Relaxed surfaces of Ag3Sn2Si3P6 (I-43m)

Miller indices refer to the conventional cell with roughly a = 10.3 Å. A slab's termination, or an adsorbate's site, needn't be the most stable one. Unless it was free, the lattice is the bulk crystal's, which may come from another functional.

A (100) slab with N added as an adsorbate (12 Ag, 1 N, 24 P, 12 Si and 8 Sn atoms), relaxed in RPBE with the first 38 atoms held:
57
Lattice="10.5792 0 0 0 10.5792 0 0 0 24.9792" pbc="T T F"
Sn 6.666 2.471 6.175
Sn 3.913 8.108 6.175
Si 5.29 0 6.263
Ag 5.29 5.29 6.88
P 8.982 1.429 7.124
P 1.597 9.15 7.124
P 3.804 1.429 7.195
P 6.775 9.15 7.195
P 0.796 4.563 7.496
P 9.783 6.016 7.496
Si 2.613 0.046 8.537
Si 10.313 2.731 8.478
Si 0.266 7.848 8.478
Si 7.966 10.533 8.537
Ag 5.189 3.052 8.701
Ag 3.07 5.292 8.727
Ag 7.51 5.287 8.727
Ag 5.39 7.527 8.701
P 1.155 1.379 9.741
P 9.424 9.2 9.741
P 6.682 1.274 9.96
P 3.897 9.305 9.96
P 9.172 3.912 10.078
P 1.408 6.667 10.078
Sn 2.97 3.083 10.63
Sn 7.609 7.496 10.63
Ag 5.29 5.29 10.788
Si 5.29 0 11.227
Si 0 5.29 11.253
Ag 0 0 11.691
Sn 8.26 2.207 11.849
Sn 2.319 8.372 11.849
P 3.882 1.378 12.401
P 6.697 9.201 12.401
P 1.393 4.015 12.519
P 9.186 6.564 12.519
P 6.444 3.911 12.738
P 4.135 6.669 12.738
Ag 0.109 8.361 13.744
Ag 8.238 0.062 13.803
Ag 2.092 0.214 13.795
Ag 10.455 2.226 13.794
Si 7.943 5.198 13.933
Si 2.66 5.365 13.931
Si 5.024 2.62 13.998
Si 5.598 7.916 14.029
N 4.635 8.87 15.065
P 6.177 1.072 15.169
P 9.128 3.838 15.301
P 3.685 3.918 15.341
P 1.463 6.747 15.277
P 4.385 10.419 15.308
P 6.934 6.626 15.352
Ag 10.467 10.524 15.61
Si 10.574 5.319 16.215
Sn 1.386 2.848 16.293
Sn 9.189 7.741 16.28

A (100) slab with N added as an adsorbate (12 Ag, 1 N, 24 P, 12 Si and 8 Sn atoms), relaxed in RPBE with the first 38 atoms held:
57
Lattice="10.5792 0 0 0 10.5792 0 0 0 24.9792" pbc="T T F"
Sn 6.666 2.471 6.175
Sn 3.913 8.108 6.175
Si 5.29 0 6.263
Ag 5.29 5.29 6.88
P 8.982 1.429 7.124
P 1.597 9.15 7.124
P 3.804 1.429 7.195
P 6.775 9.15 7.195
P 0.796 4.563 7.496
P 9.783 6.016 7.496
Si 2.613 0.046 8.537
Si 10.313 2.731 8.478
Si 0.266 7.848 8.478
Si 7.966 10.533 8.537
Ag 5.189 3.052 8.701
Ag 3.07 5.292 8.727
Ag 7.51 5.287 8.727
Ag 5.39 7.527 8.701
P 1.155 1.379 9.741
P 9.424 9.2 9.741
P 6.682 1.274 9.96
P 3.897 9.305 9.96
P 9.172 3.912 10.078
P 1.408 6.667 10.078
Sn 2.97 3.083 10.63
Sn 7.609 7.496 10.63
Ag 5.29 5.29 10.788
Si 5.29 0 11.227
Si 0 5.29 11.253
Ag 0 0 11.691
Sn 8.26 2.207 11.849
Sn 2.319 8.372 11.849
P 3.882 1.378 12.401
P 6.697 9.201 12.401
P 1.393 4.015 12.519
P 9.186 6.564 12.519
P 6.444 3.911 12.738
P 4.135 6.669 12.738
Ag 8.337 0.027 13.735
Ag 2.353 10.463 13.739
Si 7.802 5.286 13.924
Ag 0.068 8.325 13.9
Si 5.097 2.506 13.985
Si 2.737 5.317 13.956
Si 5.478 8.083 13.985
Ag 10.284 2.952 14.078
P 6.128 0.724 15.041
P 4.502 9.85 15.086
Ag 0.097 0.324 15.316
P 3.811 3.83 15.324
P 1.567 6.674 15.316
P 6.675 6.677 15.294
P 8.592 4.042 15.669
Si 0.473 4.903 16.036
Sn 1.771 2.56 16.396
Sn 8.909 7.442 16.484
N 9.445 5.298 16.586

A (100) slab (12 Ag, 24 P, 12 Si and 8 Sn atoms), relaxed in RPBE with the first 38 atoms held:
56
Lattice="10.5792 0 0 0 10.5792 0 0 0 24.9792" pbc="T T F"
Sn 6.666 2.471 6.175
Sn 3.913 8.108 6.175
Si 5.29 0 6.263
Ag 5.29 5.29 6.88
P 8.982 1.429 7.124
P 1.597 9.15 7.124
P 3.804 1.429 7.195
P 6.775 9.15 7.195
P 0.796 4.563 7.496
P 9.783 6.016 7.496
Si 2.613 0.046 8.537
Si 10.313 2.731 8.478
Si 0.266 7.848 8.478
Si 7.966 10.533 8.537
Ag 5.189 3.052 8.701
Ag 3.07 5.292 8.727
Ag 7.51 5.287 8.727
Ag 5.39 7.527 8.701
P 1.155 1.379 9.741
P 9.424 9.2 9.741
P 6.682 1.274 9.96
P 3.897 9.305 9.96
P 9.172 3.912 10.078
P 1.408 6.667 10.078
Sn 2.97 3.083 10.63
Sn 7.609 7.496 10.63
Ag 5.29 5.29 10.788
Si 5.29 0 11.227
Si 0 5.29 11.253
Ag 0 0 11.691
Sn 8.26 2.207 11.849
Sn 2.319 8.372 11.849
P 3.882 1.378 12.401
P 6.697 9.201 12.401
P 1.393 4.015 12.519
P 9.186 6.564 12.519
P 6.444 3.911 12.738
P 4.135 6.669 12.738
Ag 2.217 0.007 13.751
Ag 10.476 2.239 13.775
Ag 0.096 8.347 13.781
Ag 8.356 10.578 13.759
Si 7.903 5.245 13.941
Si 2.678 5.333 13.943
Si 5.023 2.561 14.001
Si 5.554 8.021 14.001
P 6.084 0.727 14.983
P 4.493 9.853 14.988
P 9.09 3.858 15.283
P 1.479 6.717 15.277
P 3.695 3.862 15.358
P 6.884 6.718 15.353
Ag -0.001 0.006 15.6
Si 10.57 5.297 16.211
Sn 1.373 2.822 16.303
Sn 9.19 7.764 16.307

A (100) slab with AgP6Si beyond the crystal's formula (16 Ag, 36 P, 16 Si and 10 Sn atoms, net moment 1.5 μB), relaxed in r2SCAN+rVV10:
78
Lattice="10.3624 0 0 0 10.3624 0 0 0 30.8824" pbc="T T F"
Sn 1.454 1.469 7.202
P 3.356 1.786 9.029
P 1.762 3.377 9.025
P 8.528 7.004 8.957
P 6.981 8.552 8.955
P 9.564 0.826 9.111
P 0.803 9.588 9.112
Ag 7.224 5.267 10.334
Ag 5.243 7.248 10.333
Si 10.079 7.886 10.333
Si 7.863 10.103 10.331
Si 2.426 0.226 10.406
Si 0.203 2.448 10.403
Ag 5.199 3.233 10.366
Ag 3.209 5.223 10.366
P 6.523 1.27 11.377
P 9.082 3.855 11.402
P 1.247 6.545 11.378
P 3.833 9.105 11.403
P 9.068 9.092 11.899
P 1.313 1.338 11.962
Sn 3.097 3.126 12.44
Ag 5.21 5.233 12.381
Sn 7.282 7.312 12.434
Si 5.181 0.022 12.73
Si 10.359 5.203 12.73
Sn 8.227 2.13 13.209
Sn 2.109 8.248 13.211
Ag 10.354 0.016 13.615
P 3.913 1.32 14.095
P 1.292 3.938 14.101
P 6.507 3.876 14.143
P 3.855 6.529 14.148
P 9.078 6.478 14.1
P 6.453 9.106 14.106
Ag 2.137 0.027 15.436
Ag 8.225 0.027 15.447
Ag 0 2.16 15.441
Si 5.181 2.587 15.441
Si 2.559 5.208 15.446
Si 7.804 5.208 15.436
Si 5.181 7.832 15.441
Ag 0 8.246 15.441
P 3.855 3.876 16.739
P 6.507 6.529 16.734
P 6.449 1.32 16.787
P 9.07 3.938 16.781
P 1.285 6.478 16.782
P 3.909 9.106 16.776
Ag 0.009 0.016 17.267
Sn 2.135 2.13 17.674
Sn 8.253 8.248 17.671
Si 5.182 0.022 18.152
Si 0.004 5.203 18.153
Sn 7.266 3.126 18.443
Sn 3.08 7.312 18.448
Ag 5.152 5.233 18.501
P 9.05 1.338 18.921
P 1.295 9.092 18.984
P 3.839 1.27 19.506
P 1.281 3.855 19.481
P 9.116 6.545 19.505
P 6.529 9.105 19.479
Si 7.937 0.226 20.476
Si 10.16 2.448 20.479
Ag 5.164 3.233 20.516
Ag 7.153 5.223 20.517
Ag 3.138 5.267 20.549
Ag 5.119 7.248 20.549
Si 0.284 7.886 20.549
Si 2.499 10.103 20.551
P 0.799 0.826 21.772
P 9.56 9.588 21.77
P 7.006 1.786 21.853
P 8.6 3.377 21.858
P 1.834 7.004 21.925
P 3.382 8.552 21.927
Sn 8.908 1.469 23.68

A (100) slab with AgP6SiSn2 beyond the crystal's formula (16 Ag, 36 P, 16 Si and 12 Sn atoms, net moment 0.5 μB), relaxed in r2SCAN+rVV10:
80
Lattice="10.3624 0 0 0 10.3624 0 0 0 30.8824" pbc="T T F"
Sn 0.623 0.369 7.364
Sn 3.348 7.035 8.364
P 2.745 1.619 8.504
P 9.072 1.433 8.926
P 8.584 7.019 8.911
P 7.053 8.603 8.897
P 1.718 3.508 8.96
P 1.448 8.846 9.094
Si 2.452 0.168 10.248
Si 7.969 10.262 10.179
Si 0.121 2.571 10.257
Si 10.188 7.801 10.295
Ag 3.189 5.114 10.388
Ag 7.395 5.38 10.432
Ag 5.29 7.338 10.357
Ag 5.351 3.29 10.635
P 6.553 1.248 11.411
P 9.116 3.904 11.509
P 1.248 6.507 11.521
P 3.876 9.209 11.488
P 1.229 1.286 11.745
P 9.158 9.173 11.738
Sn 2.992 3.085 12.345
Ag 5.233 5.382 12.431
Sn 7.333 7.477 12.403
Si 5.206 0.082 12.804
Si 10.349 5.224 12.854
Sn 8.235 2.158 13.222
Sn 2.116 8.323 13.225
Ag 10.352 0.06 13.54
P 3.904 1.4 14.095
P 1.316 3.934 14.141
P 6.499 3.925 14.123
P 9.045 6.548 14.136
P 3.858 6.597 14.148
P 6.49 9.176 14.157
Ag 2.104 0.102 15.423
Ag 0 2.164 15.441
Si 5.181 2.669 15.441
Si 2.598 5.248 15.444
Si 7.764 5.248 15.438
Si 5.181 7.886 15.441
Ag 0 8.322 15.441
Ag 8.258 0.102 15.46
P 9.046 3.934 16.741
P 1.318 6.548 16.747
P 6.504 6.597 16.734
P 3.873 9.176 16.726
P 6.458 1.4 16.787
P 3.863 3.925 16.76
Ag 0.01 0.06 17.343
Sn 2.128 2.158 17.66
Sn 8.247 8.323 17.657
Si 0.013 5.224 18.028
Si 5.157 0.082 18.079
Sn 7.371 3.085 18.538
Ag 5.129 5.382 18.452
Sn 3.03 7.477 18.479
P 9.133 1.286 19.138
P 1.204 9.173 19.145
P 1.247 3.904 19.373
P 9.115 6.507 19.361
P 6.486 9.209 19.394
P 3.809 1.248 19.472
Ag 5.012 3.29 20.247
Ag 7.174 5.114 20.495
Ag 2.967 5.38 20.45
Ag 5.073 7.338 20.525
Si 7.91 0.168 20.634
Si 10.242 2.571 20.625
Si 0.175 7.801 20.587
Si 2.393 10.262 20.704
P 8.914 8.846 21.788
P 8.645 3.508 21.922
P 1.291 1.433 21.956
P 1.778 7.019 21.972
P 3.309 8.603 21.985
P 7.617 1.619 22.378
Sn 7.014 7.035 22.518
Sn 9.739 0.369 23.518

A (100) slab with Ag2P16Si10Sn4 beyond the crystal's formula (8 Ag, 28 P, 16 Si and 8 Sn atoms), relaxed in r2SCAN+rVV10:
60
Lattice="10.3624 0 0 0 10.3624 0 0 0 27.4069" pbc="T T F"
P 9.579 0.783 6.978
P 0.783 9.579 6.978
Si 8.352 0.372 8.939
Si 9.99 2.011 8.939
Si 0.372 8.352 8.939
Si 2.011 9.99 8.939
P 6.497 1.384 9.747
P 8.978 3.865 9.747
P 1.384 6.497 9.747
P 3.865 8.978 9.747
P 1.353 1.353 10.133
P 9.01 9.01 10.133
Sn 3.177 3.177 10.562
Sn 7.185 7.185 10.562
Ag 5.181 5.181 10.925
Si 5.181 0 10.971
Si 0 5.181 10.971
Sn 8.217 2.145 11.563
Sn 2.145 8.217 11.563
Ag 0 0 11.936
P 3.911 1.331 12.299
P 1.331 3.911 12.299
P 9.032 6.451 12.299
P 6.451 9.032 12.299
P 6.534 3.829 12.484
P 3.829 6.534 12.484
Ag 2.217 0 13.703
Ag 8.145 0 13.703
Ag 0 2.217 13.703
Si 5.181 2.532 13.703
Si 2.532 5.181 13.703
Si 7.831 5.181 13.703
Si 5.181 7.831 13.703
Ag 0 8.145 13.703
P 3.829 3.829 14.923
P 6.534 6.534 14.923
P 6.451 1.331 15.107
P 9.032 3.911 15.107
P 1.331 6.451 15.107
P 3.911 9.032 15.107
Ag 0 0 15.471
Sn 2.145 2.145 15.844
Sn 8.217 8.217 15.844
Si 5.181 0 16.436
Si 0 5.181 16.436
Ag 5.181 5.181 16.482
Sn 7.185 3.177 16.845
Sn 3.177 7.185 16.845
P 9.01 1.353 17.273
P 1.353 9.01 17.273
P 3.865 1.384 17.66
P 1.384 3.865 17.66
P 8.978 6.497 17.66
P 6.497 8.978 17.66
Si 2.011 0.372 18.468
Si 0.372 2.011 18.468
Si 9.99 8.352 18.468
Si 8.352 9.99 18.468
P 0.783 0.783 20.429
P 9.579 9.579 20.429

A (100) slab with AgP12Si5Sn6 beyond the crystal's formula (10 Ag, 30 P, 14 Si and 12 Sn atoms), relaxed in r2SCAN+rVV10:
66
Lattice="10.3624 0 0 0 10.3624 0 0 0 27.341" pbc="T T F"
P 1.233 6.317 7.208
P 8.883 4.377 7.297
Sn 8.947 7.118 7.267
P 3.933 9.017 7.287
Sn 2.036 0.533 7.798
Si 0.177 5.043 8.675
Sn 2.908 7.252 8.915
Si 4.972 9.873 8.977
Sn 7.502 3.562 9.25
P 3.866 1.312 9.696
P 9.014 1.465 9.716
P 6.799 8.992 9.663
P 1.537 3.682 9.753
P 9.147 6.472 9.834
P 1.366 9.145 9.855
Si 7.742 0.129 11.043
Si 0.075 2.659 11.034
Ag 5.206 3.227 10.983
Ag 3.053 5.302 11.033
Ag 5.135 7.456 11.036
Si 10.28 7.936 11.101
Si 2.625 0.105 11.16
Ag 7.263 5.452 11.236
P 1.327 1.406 12.438
P 6.473 1.422 12.395
P 9.105 3.939 12.374
P 1.297 6.717 12.413
P 9.033 9.246 12.428
P 3.852 9.171 12.512
Sn 3.086 3.209 13.084
Ag 5.149 5.324 13.104
Sn 7.315 7.459 13.211
Si 0.002 5.331 13.624
Si 5.179 0.149 13.717
Sn 8.229 2.278 14.13
Ag 0.033 0.143 14.237
Sn 2.095 8.39 14.257
P 1.33 3.99 14.829
P 3.884 1.536 14.928
P 6.511 4.064 14.913
P 3.854 6.587 14.903
P 9.07 6.603 14.946
P 6.439 9.12 14.967
Ag 8.281 0.271 16.105
Si 5.263 2.755 16.24
Si 2.556 5.286 16.181
Ag 2.129 0.121 16.308
Ag 0.046 2.275 16.305
Si 7.802 5.311 16.298
Si 5.107 7.84 16.307
Ag 10.337 8.408 16.358
P 6.396 1.291 17.507
P 3.815 3.964 17.486
P 1.315 6.493 17.645
P 6.529 6.647 17.625
P 3.644 8.863 17.588
P 8.745 3.811 17.678
Sn 8.041 8.744 18.091
Sn 2.274 2.071 18.427
Si 0.209 4.691 18.364
Si 5.004 10.224 18.666
Sn 3.145 5.714 19.543
P 6.661 9.558 20.044
P 3.949 1.136 20.133
Sn 6.596 1.936 20.074
P 1.249 3.835 20.054

A (100) slab with AgP10Si5Sn6 beyond the crystal's formula (10 Ag, 28 P, 14 Si and 12 Sn atoms, net moment 0.7 μB), relaxed in r2SCAN+rVV10:
64
Lattice="10.3624 0 0 0 10.3624 0 0 0 27.341" pbc="T T F"
Sn 1.407 3.453 7.157
Sn 9.156 7.03 7.21
P 9.169 4.308 7.412
P 1.427 6.193 7.473
Sn 7.346 3.232 9.037
Si 0.123 5.202 9.024
Sn 3.078 7.365 9.221
Si 4.715 9.575 9.213
P 6.726 8.886 9.586
P 3.876 1.178 9.706
P 9.035 1.337 9.666
P 1.229 9.086 9.761
P 1.486 3.701 9.877
P 8.994 6.57 9.885
Si 7.734 0.014 10.96
Si 2.528 0.026 11.064
Si 0.007 2.496 11.062
Ag 5.171 3.076 11.067
Ag 3.139 5.219 11.135
Ag 7.237 5.192 11.149
Si 10.312 7.879 11.134
Ag 5.232 7.326 11.186
P 1.291 1.288 12.449
P 6.478 1.287 12.363
P 9.077 3.808 12.391
P 1.234 6.524 12.42
P 3.769 9.079 12.444
P 9.002 9.169 12.408
Ag 5.172 5.168 13.118
Sn 7.295 7.365 13.145
Sn 3.027 3.095 13.19
Si 5.143 0.014 13.654
Si 10.324 5.167 13.687
Ag 10.354 0.014 14.223
Sn 8.209 2.086 14.151
Sn 2.114 8.178 14.196
P 6.472 3.893 14.892
P 3.821 6.375 14.933
P 8.95 6.465 14.897
P 6.415 9.02 14.921
P 3.896 1.374 14.95
P 1.297 3.895 14.978
Si 5.131 7.665 16.207
Ag 0.051 8.218 16.155
Ag 8.32 10.325 16.206
Ag 2.056 10.352 16.192
Ag 10.352 2.105 16.274
Si 5.188 2.685 16.279
Si 7.709 5.156 16.277
Si 2.552 5.167 16.381
P 6.667 1.48 17.464
P 3.813 8.974 17.456
P 9.057 4.003 17.635
P 6.41 6.458 17.58
P 3.854 3.844 17.675
P 1.544 6.658 17.755
Si 9.896 5.968 18.128
Sn 8.26 8.178 18.12
Sn 2.165 1.949 18.304
Si 5.304 10.342 18.317
P 3.988 0.873 19.929
P 6.608 9.351 19.868
Sn 3.975 8.514 20.131
Sn 6.589 1.728 20.184

A (100) slab with AgP6SiSn4 beyond the crystal's formula (16 Ag, 36 P, 16 Si and 14 Sn atoms), relaxed in r2SCAN+rVV10:
82
Lattice="10.3624 0 0 0 10.3624 0 0 0 30.8824" pbc="T T F"
Sn 10.302 10.148 7.295
Sn 1.949 1.857 7.889
Sn 3.419 7.103 8.312
P 4.101 1.068 8.877
P 1.214 4.024 8.883
P 8.602 6.988 8.909
P 7.018 8.546 8.928
P 8.961 1.35 8.957
P 1.463 8.851 9.103
Si 0.069 2.575 10.198
Si 2.707 0.015 10.265
Ag 3.138 5.101 10.309
Si 10.201 7.764 10.311
Si 7.89 10.187 10.252
Ag 5.048 2.929 10.374
Ag 7.444 5.281 10.405
Ag 5.291 7.219 10.364
P 6.55 1.19 11.522
P 1.319 1.255 11.588
P 9.08 3.791 11.56
P 1.229 6.452 11.553
P 3.894 9.021 11.62
P 9.149 9.103 11.756
Sn 3.001 3.045 12.336
Ag 5.214 5.11 12.296
Sn 7.322 7.377 12.386
Si 10.331 5.143 12.861
Si 5.21 10.343 12.87
Sn 8.254 2.049 13.295
Sn 2.093 8.2 13.306
Ag 0.056 0.023 13.457
P 3.883 1.331 14.099
P 1.306 3.849 14.134
P 6.51 3.828 14.122
P 3.879 6.455 14.115
P 9.026 6.46 14.142
P 6.497 9.053 14.191
Ag 2.086 0.003 15.429
Ag 0 2.073 15.441
Si 5.181 2.585 15.441
Si 2.605 5.151 15.437
Si 7.758 5.151 15.446
Si 5.181 7.739 15.441
Ag 0 8.255 15.441
Ag 8.277 0.003 15.453
P 9.057 3.849 16.749
P 1.336 6.46 16.74
P 3.865 9.053 16.692
P 6.48 1.331 16.783
P 3.853 3.828 16.76
P 6.483 6.455 16.767
Ag 10.307 0.023 17.425
Sn 2.108 2.049 17.587
Sn 8.27 8.2 17.577
Si 0.031 5.143 18.021
Si 5.153 10.343 18.012
Sn 7.362 3.045 18.547
Sn 3.041 7.377 18.497
Ag 5.148 5.11 18.586
P 1.213 9.103 19.126
P 9.043 1.255 19.295
P 1.282 3.791 19.322
P 9.133 6.452 19.329
P 6.468 9.021 19.262
P 3.812 1.19 19.361
Ag 5.314 2.929 20.509
Ag 2.918 5.281 20.478
Ag 5.072 7.219 20.519
Si 7.656 0.015 20.618
Ag 7.225 5.101 20.574
Si 0.161 7.764 20.571
Si 2.473 10.187 20.63
Si 10.294 2.575 20.685
P 8.899 8.851 21.779
P 1.401 1.35 21.925
P 6.261 1.068 22.005
P 9.148 4.024 21.999
P 1.76 6.988 21.973
P 3.344 8.546 21.955
Sn 6.944 7.103 22.57
Sn 8.413 1.857 22.993
Sn 0.061 10.148 23.588

A (100) slab with Ag10P8Si2Sn4 beyond the crystal's formula (22 Ag, 32 P, 14 Si and 12 Sn atoms), relaxed in r2SCAN+rVV10:
80
Lattice="10.3624 0 0 0 10.3624 0 0 0 29.9436" pbc="T T F"
Ag 8.273 0.032 8.077
Ag 10.33 2.09 8.077
Ag 0.032 8.273 8.077
Ag 2.09 10.33 8.077
P 6.215 1.43 8.389
P 8.933 4.148 8.389
P 1.43 6.215 8.389
P 4.148 8.933 8.389
Sn 2.567 2.567 9.153
Sn 7.795 7.795 9.153
Ag 0 0 9.834
Si 5.181 0 9.754
Si 0 5.181 9.754
Sn 7.256 3.106 10.002
Sn 3.106 7.256 10.002
Ag 5.181 5.181 10.582
P 3.882 1.318 11.077
P 1.318 3.882 11.077
P 9.045 6.48 11.077
P 6.48 9.045 11.077
P 8.933 1.43 11.157
P 1.43 8.933 11.157
Si 2.606 0.02 12.389
Si 0.02 2.606 12.389
Ag 5.241 3.032 12.372
Ag 7.33 5.122 12.372
Ag 3.032 5.241 12.372
Ag 5.122 7.33 12.372
Si 10.343 7.756 12.389
Si 7.756 10.343 12.389
P 1.313 1.313 13.707
P 6.529 1.299 13.739
P 9.064 3.833 13.739
P 1.299 6.529 13.739
P 9.049 9.049 13.707
P 3.833 9.064 13.739
Sn 3.091 3.091 14.43
Ag 5.181 5.181 14.419
Sn 7.272 7.272 14.43
Si 5.181 0 14.972
Si 0 5.181 14.972
Ag 0 0 15.525
Sn 8.272 2.09 15.514
Sn 2.09 8.272 15.514
P 3.882 1.348 16.204
P 1.348 3.882 16.204
P 6.494 3.868 16.237
P 3.868 6.494 16.237
P 9.014 6.48 16.204
P 6.48 9.014 16.204
Ag 2.149 0.06 17.572
Ag 0.06 2.149 17.572
Si 5.201 2.575 17.554
Si 2.575 5.201 17.554
Si 7.787 5.161 17.554
Si 5.161 7.787 17.554
Ag 10.303 8.213 17.572
Ag 8.213 10.303 17.572
P 3.752 3.752 18.786
P 6.611 6.611 18.786
P 6.499 1.299 18.867
P 9.063 3.864 18.867
P 1.299 6.499 18.867
P 3.864 9.063 18.867
Ag 0 0 19.362
Sn 2.075 2.075 19.942
Sn 8.287 8.287 19.942
Ag 5.181 5.181 20.11
Si 5.181 0 20.19
Si 0 5.181 20.19
Sn 7.749 2.614 20.79
Sn 2.614 7.749 20.79
P 3.752 1.033 21.555
P 1.033 3.752 21.555
P 9.329 6.611 21.555
P 6.611 9.329 21.555
Ag 5.149 3.092 21.867
Ag 3.092 5.149 21.867
Ag 7.271 5.214 21.867
Ag 5.214 7.271 21.867

A (100) slab with Ag3P6SiSn10 beyond the crystal's formula (24 Ag, 48 P, 22 Si and 24 Sn atoms), relaxed in r2SCAN+rVV10:
118
Lattice="10.3624 0 0 0 20.7248 0 0 0 25.7012" pbc="T T F"
Sn 1.514 8.581 7.37
Sn 9.529 12.625 7.352
Sn 8.825 1.67 7.492
Sn 0.845 18.609 7.471
Sn 7.939 6.836 7.563
Sn 2.403 3.487 7.693
Si 10.342 5.135 7.777
Sn 4.677 11.612 7.791
Sn 5.697 19.469 7.922
Ag 5.012 5.076 8.62
P 7.166 11.906 8.639
P 9.259 8.906 8.766
P 3.756 9.264 8.757
P 3.224 19.225 8.769
P 6.575 1.08 8.896
P 1.113 1.439 8.934
P 1.437 12.08 8.884
P 8.956 3.81 9.038
P 1.36 6.495 9.004
P 9.544 14.808 9.013
Ag 5.256 15.648 8.963
P 0.89 16.371 9.037
P 8.96 19.053 9.062
Ag 5.327 7.472 9.933
Si 8.091 10.444 10.042
Ag 7.281 5.36 10.082
Si 2.449 10.446 10.127
Ag 5.103 2.864 10.228
Ag 5.568 13.229 10.204
Si 2.334 20.669 10.212
Ag 2.91 4.981 10.272
Si 0.059 7.763 10.283
Si 0.181 13.198 10.326
Si 7.878 20.651 10.296
Si 10.238 2.594 10.392
Si 10.269 17.915 10.445
Ag 4.85 17.952 10.367
Ag 7.536 15.428 10.464
Ag 2.953 15.761 10.456
P 6.641 9.152 11.265
P 3.87 11.764 11.371
P 3.714 1.205 11.505
P 9.071 6.46 11.534
P 9.325 11.694 11.515
P 1.278 9.132 11.573
P 6.532 19.351 11.599
P 9.024 1.268 11.723
P 1.201 3.835 11.698
P 1.134 19.376 11.673
P 1.4 14.336 11.814
P 9.066 16.797 11.941
Ag 5.154 5.205 12.097
Sn 3.019 7.283 12.151
Ag 5.238 15.53 12.154
Sn 7.251 3.105 12.298
Sn 7.528 13.342 12.348
Si 5.244 10.394 12.533
Sn 2.957 17.731 12.523
Si 5.126 20.692 12.763
Si 10.307 5.214 12.938
Sn 8.138 8.175 13.179
Si 0.063 15.512 13.169
Sn 2.07 2.076 13.403
Sn 2.346 12.564 13.353
Ag 0.057 10.376 13.547
Sn 8.2 18.623 13.55
Ag 10.335 20.701 13.604
P 3.885 9.109 13.76
P 6.581 11.57 13.887
P 6.382 1.347 14.004
P 3.843 3.913 13.979
P 6.315 6.53 14.028
P 1.351 6.555 14.102
P 6.459 16.774 14.128
P 8.896 3.976 14.196
P 4.143 14.212 14.186
P 3.89 19.446 14.167
P 9.051 14.142 14.331
P 1.46 16.755 14.436
Ag 8.134 10.145 15.245
Ag 2.355 10.478 15.237
Si 5.057 2.588 15.309
Si 5.088 7.991 15.256
Ag 10.031 7.954 15.334
Ag 8.091 0.201 15.429
Si 2.697 5.255 15.405
Si 5.362 12.708 15.375
Si 5.24 18.143 15.418
Ag 10.284 2.317 15.473
Si 7.516 5.237 15.489
Ag 0.387 12.677 15.497
Si 7.631 15.46 15.574
Ag 2.1 20.546 15.619
Si 2.91 15.462 15.659
Ag 0.146 18.434 15.768
P 3.779 6.853 16.639
P 3.775 1.371 16.663
P 6.071 9.535 16.664
Ag 0.075 10.258 16.739
P 4.363 11.098 16.688
P 6.541 19.411 16.698
P 6.295 3.743 16.767
P 1.394 4.102 16.805
P 6.618 13.826 16.817
P 8.405 6.681 16.932
P 8.937 16.642 16.944
P 4.078 17 16.935
Ag 10.193 0.105 17.081
P 1.985 14 17.062
Sn 0.516 6.437 17.779
Si 5.161 0.046 17.924
Sn 9.858 14.294 17.911
Sn 7.584 1.694 18.008
Sn 2.758 19.07 18.138
Sn 3.644 3.511 18.209
Sn 6.026 7.297 18.231
Sn 4.348 13.281 18.349
Sn 6.695 17.325 18.331
